Relaxed surfaces of NaSrYWO6 (P21)

Miller indices refer to the conventional cell with roughly a = 5.7 Å, b = 5.8 Å, c = 8.2 Å, beta = 90.1°. A slab's termination, or an adsorbate's site, needn't be the most stable one. Unless it was free, the lattice is the bulk crystal's, which may come from another functional.

A (001) slab (4 Na, 24 O, 4 Sr, 4 W and 4 Y atoms), relaxed in r2SCAN:
40
Lattice="5.705 0 0 0 5.7643 0 0 0 31.6803" pbc="T T F"
O 0.865 2.977 7.876
Na 4.321 2.78 8.167
O 2.649 1.457 9.408
O 2.929 4.069 9.431
W 1.419 2.919 9.555
Y 4.251 0.014 9.806
O 5.661 1.661 10.031
O 0.215 4.345 10.119
O 1.819 2.789 11.649
Sr 1.372 0.197 11.723
Sr 4.316 3.04 11.758
O 3.855 5.675 11.875
O 5.401 1.496 13.416
O 0.085 4.61 13.425
Y 1.446 2.892 13.805
W 4.299 5.756 13.895
O 2.732 1.037 14.065
O 3.275 4.152 14.096
O 4.781 0.139 15.666
Na 4.268 2.755 15.84
Na 1.455 5.637 15.84
O 0.942 3.022 16.014
O 2.448 1.27 17.584
O 2.991 3.919 17.616
W 1.424 2.874 17.785
Y 4.276 0.01 17.875
O 5.637 1.728 18.255
O 0.321 4.378 18.264
O 1.868 2.793 19.806
Sr 1.406 0.158 19.922
Sr 4.35 3.079 19.958
O 3.903 5.671 20.032
O 5.508 1.463 21.562
O 0.061 4.543 21.65
Y 1.472 2.896 21.874
W 4.304 0.037 22.126
O 2.794 1.186 22.249
O 3.073 4.339 22.273
Na 1.401 5.662 23.513
O 4.857 0.095 23.804

A (001) slab (4 Na, 24 O, 4 Sr, 4 W and 4 Y atoms), relaxed in r2SCAN with the first 16 atoms held:
40
Lattice="5.705 0 0 0 5.7643 0 0 0 30.1562" pbc="T T F"
O 0.952 3.039 12.091
O 2.451 1.276 13.636
O 3.002 3.932 13.677
Y 4.283 0.022 13.844
W 1.435 2.889 13.891
O 5.625 1.724 14.294
O 0.307 4.397 14.314
O 1.843 2.795 15.842
Sr 1.395 0.209 15.957
Sr 4.334 3.091 15.958
O 3.885 5.677 16.074
O 5.421 1.515 17.601
O 0.103 4.607 17.621
W 4.293 0.007 18.025
Y 1.445 2.904 18.072
O 2.726 1.049 18.239
O 1.843 2.703 7.748
Sr 1.505 0.265 7.947
Sr 4.208 3.106 7.948
O 3.926 5.632 7.936
O 5.373 1.545 9.467
O 0.153 4.65 9.482
W 4.295 0.002 9.859
Y 1.438 2.912 9.9
O 2.681 0.978 10.083
O 3.331 4.095 10.108
O 4.757 0.143 11.675
Na 4.298 2.777 11.922
Na 1.418 5.648 11.92
O 3.268 4.159 18.264
O 4.739 0.101 19.874
O 0.755 2.984 20.141
Na 1.514 0.067 20.227
Na 4.124 2.971 20.192
O 2.739 1.672 21.742
W 1.307 2.975 21.845
O 2.743 4.274 21.766
Y 4.315 0.094 22.029
O 0.206 1.645 22.489
O 0.205 4.309 22.483

A (110) slab (6 Na, 36 O, 6 Sr, 6 W and 6 Y atoms), relaxed in r2SCAN with the first 20 atoms held:
60
Lattice="8.1101 0 0 -0.0041 8.1419 0 0 0 26.1229" pbc="T T F"
O 1.31 0.119 11.814
O 2.933 2.285 11.788
O 3.284 5.824 11.755
O 5.592 4.279 11.93
W 1.09 2.071 12.169
Y 5.153 2.118 12.182
Y 1.103 6.031 12.175
W 5.145 6.078 12.167
O 7.307 1.667 12.427
O 7.01 6.502 12.426
O 4.791 8.03 12.39
O 0.857 3.87 12.617
O 1.369 1.648 14.032
O 4.784 5.865 14.014
Na 3.059 4.077 14.113
Na 7.11 4.074 14.117
Sr 7.369 0.004 14.307
O 1.37 6.483 14.326
Sr 3.254 0.005 14.368
O 4.755 2.326 14.367
O 7.404 6.284 7.582
O 4.963 0.252 7.697
O 6.928 2.044 7.666
O 1.123 4.316 7.728
Y 5.161 6.15 8.045
Y 1.034 2.094 8.14
O 5.133 3.911 8.214
W 5.184 2.009 8.257
W 0.967 6.047 8.312
O 2.884 6.175 8.344
O 3.256 2.093 8.378
O 1.06 8.002 8.528
Na 3.202 4.096 9.939
O 5.483 1.69 10.003
O 0.514 5.726 10.018
O 5.381 6.487 10.135
O 0.64 2.298 10.226
Na 7.063 3.994 10.157
Sr 3.201 8.127 10.15
Sr 7.312 8.138 10.373
O 5.43 0.13 15.824
O 7.024 2.332 15.849
O 7.379 5.785 15.839
O 1.566 4.286 16.041
Y 1.131 2.095 16.349
W 5.207 2.075 16.281
W 1.102 6.091 16.298
Y 5.22 6.058 16.392
O 0.688 8.021 16.368
O 3.297 1.619 16.457
O 2.987 6.555 16.475
O 4.872 3.872 16.679
Na 2.916 4.084 17.961
O 5.439 1.638 18.074
O 0.841 5.988 18.115
Na 7.388 3.887 18.202
Sr 3.449 0.039 18.278
Sr 7.325 0.034 18.345
O 0.805 2.063 18.411
O 5.34 6.709 18.387

A (11-1) slab (6 Na, 36 O, 6 Sr, 6 W and 6 Y atoms), relaxed in r2SCAN with the first 23 atoms held:
60
Lattice="8.1101 0 0 -4.0173 9.0976 0 0 0 26.2916" pbc="T T F"
Na -1 7.68 11.334
Na 3.059 7.682 11.329
O 4.795 3.163 11.653
O 3.288 0.906 12.068
W 5.149 1.317 12.324
O 1.369 5.471 12.339
O 4.755 6.227 12.336
Y 1.108 1.278 12.352
O 7.014 1.812 12.367
O 1.578 8.698 12.914
Sr -0.741 4.122 13.318
Sr 3.254 4.15 13.372
O -1.08 6.85 13.676
O -3.156 8.639 13.711
O 4.788 1.95 14.072
O 1.374 2.642 14.076
W -2.923 6.828 14.112
Y 1.14 6.876 14.103
O 3.294 6.582 14.522
O 5.407 4.923 14.664
Na 3.063 0.393 14.958
Na 7.114 0.392 14.963
O 0.782 4.972 15.282
Na -1.436 5.133 7.699
O 1.093 1.312 8.358
O 3.384 8.486 8.405
O -0.962 8.857 8.682
O 5.36 3.595 8.779
O 0.524 4.543 8.756
O -2.588 6.821 8.801
Y 1.166 8.461 8.863
W -2.927 8.67 8.904
Sr 3.273 2.391 9.533
Sr -0.852 2.44 9.639
O 2.909 4.928 10.134
O 0.997 6.891 10.163
Y 5.134 5.056 10.317
O 5.419 0.801 10.382
W 1.071 4.979 10.435
O -3.141 8.856 10.682
O 1.235 3.064 10.988
O -0.838 4.87 10.955
O -0.699 2.76 15.778
O 0.793 8.299 15.806
O 3.05 3.532 15.922
W 1.139 3.167 15.959
Y 5.239 3.111 16.119
O -2.64 7.28 16.058
O 1.581 1.37 16.537
Sr 3.223 5.8 16.928
Sr -0.794 5.64 17.307
Y -2.875 8.734 17.54
O 3.001 8.655 17.508
W 1.06 8.58 17.557
O 4.945 1.329 17.702
O 1.09 3.839 17.668
O 5.162 4.568 17.668
O -0.775 8.419 18.149
O 1.28 6.895 18.248
Na 3.167 2.699 18.293
